Relaxed structures from a DFT study of SiH3SiHSiH3 adsorbed on Si-terminated C54-TiSi2(111) precovered with 10.3 Cl per nm²

They can include metastable forms and reference structures, such as a clean host or a free molecule. Learned potentials proposed many of the starting structures, and made any amorphous part.

A slab (Cl14H7Si51Ti24), relaxed in rev-vdW-DF2 with the first 30 atoms held:
96
Lattice="11.8869 0 0 -3.2621 11.4608 0 0 0 25" pbc="T T F"
Si 0.07 2.651 6
Si 6.014 2.651 6
Si 2.945 6.471 6
Si 8.889 6.471 6
Si -0.123 10.292 6
Si 5.82 10.292 6
Si 3.042 1.896 6.934
Si 8.986 1.896 6.934
Si -0.026 5.716 6.934
Si 5.917 5.716 6.934
Si 2.849 9.536 6.934
Si 8.792 9.536 6.934
Ti 5.072 0.384 7.256
Ti 11.016 0.384 7.256
Ti 2.004 4.204 7.256
Ti 7.947 4.204 7.256
Ti -1.065 8.024 7.256
Ti 4.879 8.024 7.256
Ti -0.968 3.448 8.19
Ti 4.975 3.448 8.19
Ti 1.907 7.269 8.19
Ti 7.85 7.269 8.19
Ti -1.162 11.089 8.19
Ti 4.782 11.089 8.19
Si 1.062 1.936 8.512
Si 7.005 1.936 8.512
Si 3.937 5.757 8.512
Si 9.88 5.757 8.512
Si 0.868 9.577 8.512
Si 6.812 9.577 8.512
Si 4.022 1.207 9.428
Si 6.862 5.052 9.411
Si 3.784 8.852 9.405
Si 9.973 1.206 9.45
Si 0.858 5.019 9.456
Si -2.135 8.876 9.465
Si 2.719 11.091 9.648
Si 2.873 3.454 9.699
Si 8.838 3.474 9.74
Si -0.159 7.332 9.737
Si 5.739 7.304 9.705
Si -3.152 11.084 9.798
Si 8.875 6.552 10.538
Si 5.78 10.405 10.549
Si 5.933 2.722 10.617
Si 2.769 6.507 10.569
Si -0.189 10.272 10.613
Si -0.007 2.664 10.689
Ti 2.024 1.183 11.003
Ti 7.899 1.198 11.007
Ti 4.846 4.977 10.996
Ti 1.878 8.809 11.088
Ti 7.757 8.792 11.133
Ti -1.032 4.988 11.277
Ti 4.992 0.346 11.833
Ti 10.784 0.295 11.877
Si 6.871 6.486 11.94
Si 3.82 10.385 11.935
Ti 1.932 4.172 11.993
Ti -1.24 8.124 11.993
Si 3.943 2.578 12.134
Ti 7.826 4.11 12.075
Si 0.84 6.613 12.121
Ti 4.621 7.862 12.067
Si 9.863 2.601 12.188
Si -0.796 10.767 12.778
Cl 4.002 5.775 13.109
Si 8.987 6.401 13.087
Si 6.247 9.472 13.051
Si 8.935 9.819 13.235
Si 0.765 0.928 13.298
Si 6.487 1.802 13.265
Cl 0.044 4.254 13.502
Cl 2.666 8.59 13.723
Cl 6.241 3.88 13.969
Cl 3.071 3.146 14.097
Cl 0.819 11.132 14.142
Cl 6.164 11.35 14.062
Cl 9.237 3.156 14.229
H -1.174 8.126 14.303
Si 1.418 6.886 14.424
Cl 5.681 8.122 14.645
Cl 6.721 1.064 15.241
Cl 8.492 6.242 15.154
Cl 0.736 1.37 15.339
Cl 8.659 9.567 15.323
Si -0.338 7.845 15.569
Cl 2.569 5.97 15.906
H -1.073 4.798 16.504
H -0.553 10.856 16.764
H 1.717 9.928 16.873
Si 0.259 9.633 17.001
Si -0.974 6.162 17.093
H 9.682 6.549 17.837
H 0.178 6.199 18.05
H -0.012 9.113 18.375

A slab (Cl14H7Si51Ti24), relaxed in rev-vdW-DF2 with the first 30 atoms held:
96
Lattice="11.8869 0 0 -3.2621 11.4608 0 0 0 25" pbc="T T F"
Si 0.07 2.651 6
Si 6.014 2.651 6
Si 2.945 6.471 6
Si 8.889 6.471 6
Si -0.123 10.292 6
Si 5.82 10.292 6
Si 3.042 1.896 6.934
Si 8.986 1.896 6.934
Si -0.026 5.716 6.934
Si 5.917 5.716 6.934
Si 2.849 9.536 6.934
Si 8.792 9.536 6.934
Ti 5.072 0.384 7.256
Ti 11.016 0.384 7.256
Ti 2.004 4.204 7.256
Ti 7.947 4.204 7.256
Ti -1.065 8.024 7.256
Ti 4.879 8.024 7.256
Ti -0.968 3.448 8.19
Ti 4.975 3.448 8.19
Ti 1.907 7.269 8.19
Ti 7.85 7.269 8.19
Ti -1.162 11.089 8.19
Ti 4.782 11.089 8.19
Si 1.062 1.936 8.512
Si 7.005 1.936 8.512
Si 3.937 5.757 8.512
Si 9.88 5.757 8.512
Si 0.868 9.577 8.512
Si 6.812 9.577 8.512
Si 9.945 1.208 9.421
Si 0.944 5.029 9.401
Si -2.151 8.83 9.421
Si 3.803 8.88 9.431
Si 3.958 1.209 9.451
Si 6.883 4.997 9.451
Si 2.679 11.145 9.648
Si 8.899 3.442 9.737
Si 2.878 3.496 9.713
Si -0.17 7.266 9.653
Si 5.778 7.264 9.679
Si 8.634 11.095 9.686
Si -0.28 10.29 10.545
Si 0.016 2.692 10.573
Si 8.844 6.491 10.647
Si 5.792 10.356 10.572
Si 2.891 6.595 10.739
Si 6.022 2.688 10.769
Ti -1.036 4.964 10.996
Ti 7.716 8.722 10.976
Ti 1.753 8.868 11.023
Ti 4.837 5.034 11.052
Ti 2.003 1.107 11.184
Ti 8.051 1.188 11.16
Ti 4.849 0.29 11.927
Ti -1.212 7.947 11.879
Ti 4.871 8.189 11.866
Si 3.682 10.379 11.902
Ti 10.925 0.315 11.956
Si 3.987 2.746 12.015
Ti 7.909 4.101 12.005
Si 6.824 6.352 11.955
Ti 1.961 4.194 12.088
Si 0.823 6.509 12.052
Si -2.306 10.18 12.075
Si 10.04 2.716 12.268
Si 0.372 2.383 13.125
Si 5.627 10.787 13.125
Si 0.358 9.495 13.151
Si 9.68 5.492 13.284
Cl 2.895 0.262 13.445
Si 4.354 5.851 13.394
Cl 6.873 8.022 13.411
Si 7.862 1.755 13.786
Cl 3.515 7.828 13.87
Cl 1.381 5.616 14.049
Cl 3.473 3.155 14.129
Cl -2.119 7.537 14.117
Cl 8.639 10.688 14.068
Cl 5.81 0.734 14.184
Cl 6.916 3.728 14.2
Cl 10.341 4.716 15.115
Cl 0.58 2.213 15.226
Cl 0.771 9.272 15.191
Cl 5.315 10.274 15.191
Cl 5.044 5.738 15.382
Si 8.516 1.795 16.151
H 8.671 3.253 16.437
H 7.925 11.336 16.61
H 5.399 2.181 16.933
H 2.867 11.331 17.241
Si 6.537 1.302 17.338
Si 10.181 0.655 17.373
H 10.875 1.673 18.221
H 6.179 11.177 18.272
H 6.886 1.608 18.762

A slab (Cl14H7Si51Ti24), relaxed in rev-vdW-DF2 with the first 30 atoms held:
96
Lattice="11.8869 0 0 -3.2621 11.4608 0 0 0 25" pbc="T T F"
Si 0.07 2.651 6
Si 6.014 2.651 6
Si 2.945 6.471 6
Si 8.889 6.471 6
Si -0.123 10.292 6
Si 5.82 10.292 6
Si 3.042 1.896 6.934
Si 8.986 1.896 6.934
Si -0.026 5.716 6.934
Si 5.917 5.716 6.934
Si 2.849 9.536 6.934
Si 8.792 9.536 6.934
Ti 5.072 0.384 7.256
Ti 11.016 0.384 7.256
Ti 2.004 4.204 7.256
Ti 7.947 4.204 7.256
Ti -1.065 8.024 7.256
Ti 4.879 8.024 7.256
Ti -0.968 3.448 8.19
Ti 4.975 3.448 8.19
Ti 1.907 7.269 8.19
Ti 7.85 7.269 8.19
Ti -1.162 11.089 8.19
Ti 4.782 11.089 8.19
Si 1.062 1.936 8.512
Si 7.005 1.936 8.512
Si 3.937 5.757 8.512
Si 9.88 5.757 8.512
Si 0.868 9.577 8.512
Si 6.812 9.577 8.512
Si 3.998 1.231 9.402
Si 9.959 1.234 9.384
Si 6.863 5.04 9.41
Si 3.78 8.858 9.45
Si 0.903 5.033 9.472
Si -2.191 8.863 9.459
Si 8.831 3.477 9.634
Si 2.885 3.448 9.682
Si -0.199 7.305 9.722
Si 5.743 7.298 9.689
Si 2.692 11.13 9.652
Si 8.639 11.142 9.737
Si -0.164 10.342 10.507
Si 5.885 10.398 10.541
Si 2.883 6.542 10.618
Si 8.793 6.479 10.577
Si -0.041 2.624 10.676
Si 5.961 2.67 10.691
Ti 7.965 1.137 10.906
Ti 4.836 4.951 10.939
Ti 2.052 1.133 11.066
Ti -1.065 4.951 11.236
Ti 7.78 8.765 11.225
Ti 1.87 8.898 11.201
Ti 7.771 4.181 11.815
Ti 5.021 0.393 11.916
Ti 1.96 4.32 11.916
Si 9.723 2.636 12.046
Ti -1.218 7.979 12.027
Ti 4.723 7.992 11.991
Si 3.894 10.435 12.031
Ti 10.926 0.353 12.122
Si 4.019 2.728 12.145
Si 6.693 6.384 12.089
Si 0.903 6.641 12.145
Si -2.11 10.412 12.165
Si 0.133 10.125 13.027
Si 6.046 10.011 13.094
Si 9.209 5.722 13.218
Si 1.939 2.133 13.315
Cl 0.015 4.216 13.418
Cl 2.816 8.202 13.463
Cl 8.708 7.959 13.572
Cl 6.384 0.168 13.908
Cl 10.075 1.757 14.046
Si 3.266 4.986 14.01
Cl 7.008 3.48 14.118
Cl 5.602 6.823 14.114
Cl -0.021 7.268 14.172
Cl -3.03 10.915 14.172
Si 4.874 3.266 14.319
Cl 0.208 10.408 15.114
Cl 5.931 9.947 15.208
Cl 9.418 5.357 15.272
Cl 1.709 2.012 15.362
Cl 4.921 2.249 16.129
Si 2.99 5.739 16.284
H 3.327 9.015 16.262
H 0.077 4.422 16.695
H 4.314 5.357 16.884
H 1.116 8.212 16.936
Si 2.583 7.95 16.987
Si 1.316 4.6 17.504
H 1.782 3.284 18.027
H 3.012 7.933 18.421
H 0.997 5.483 18.671

A slab (Cl14Si48Ti24), relaxed in rev-vdW-DF2 with the first 30 atoms held:
86
Lattice="11.8869 0 0 -3.2621 11.4608 0 0 0 25" pbc="T T F"
Si 0.07 2.651 6
Si 6.014 2.651 6
Si 2.945 6.471 6
Si 8.889 6.471 6
Si -0.123 10.292 6
Si 5.82 10.292 6
Si 3.042 1.896 6.934
Si 8.986 1.896 6.934
Si -0.026 5.716 6.934
Si 5.917 5.716 6.934
Si 2.849 9.536 6.934
Si 8.792 9.536 6.934
Ti 5.072 0.384 7.256
Ti 11.016 0.384 7.256
Ti 2.004 4.204 7.256
Ti 7.947 4.204 7.256
Ti -1.065 8.024 7.256
Ti 4.879 8.024 7.256
Ti -0.968 3.448 8.19
Ti 4.975 3.448 8.19
Ti 1.907 7.269 8.19
Ti 7.85 7.269 8.19
Ti -1.162 11.089 8.19
Ti 4.782 11.089 8.19
Si 1.062 1.936 8.512
Si 7.005 1.936 8.512
Si 3.937 5.757 8.512
Si 9.88 5.757 8.512
Si 0.868 9.577 8.512
Si 6.812 9.577 8.512
Si 4.019 1.229 9.41
Si 9.948 1.224 9.382
Si 6.888 5.056 9.405
Si 0.905 5.021 9.476
Si -2.19 8.866 9.463
Si 3.778 8.858 9.457
Si 8.825 3.472 9.633
Si 2.912 3.44 9.693
Si -0.21 7.297 9.707
Si 5.767 7.311 9.716
Si 2.69 11.12 9.657
Si 8.636 11.139 9.736
Si -0.161 10.334 10.518
Si 5.873 10.381 10.548
Si 2.862 6.535 10.597
Si 8.782 6.485 10.579
Si -0.061 2.612 10.658
Si 5.942 2.675 10.718
Ti 7.959 1.124 10.921
Ti 4.857 4.991 10.92
Ti 2.074 1.15 11.063
Ti -1.082 4.947 11.234
Ti 7.789 8.779 11.226
Ti 1.878 8.874 11.222
Ti 7.783 4.192 11.816
Ti 4.985 0.419 11.914
Ti 1.814 4.219 11.866
Si 9.718 2.631 12.035
Ti -1.196 8 12.01
Ti 4.742 7.972 12.03
Si 3.848 10.436 12.037
Ti 10.93 0.361 12.118
Si 0.887 6.605 12.107
Si 6.684 6.371 12.186
Si -2.091 10.429 12.168
Si 4.021 2.851 12.256
Si 0.157 10.117 13.063
Si 5.984 10.115 13.12
Si 3.715 5.259 13.185
Si 9.229 5.746 13.22
Si 2.028 2.019 13.335
Cl 0.033 4.209 13.457
Cl 8.757 7.991 13.546
Cl 2.865 8.133 13.534
Cl 6.272 0.284 13.937
Cl 10.108 1.784 14.036
Cl 7.075 3.465 14.124
Cl 0.008 7.25 14.131
Cl 5.865 7.056 14.229
Cl -3.024 10.934 14.179
Si 4.944 3.656 14.335
Cl 5.825 10.146 15.232
Cl 0.215 10.332 15.161
Cl 9.43 5.403 15.277
Cl 1.833 2.079 15.374
Cl 4.813 3.195 16.34
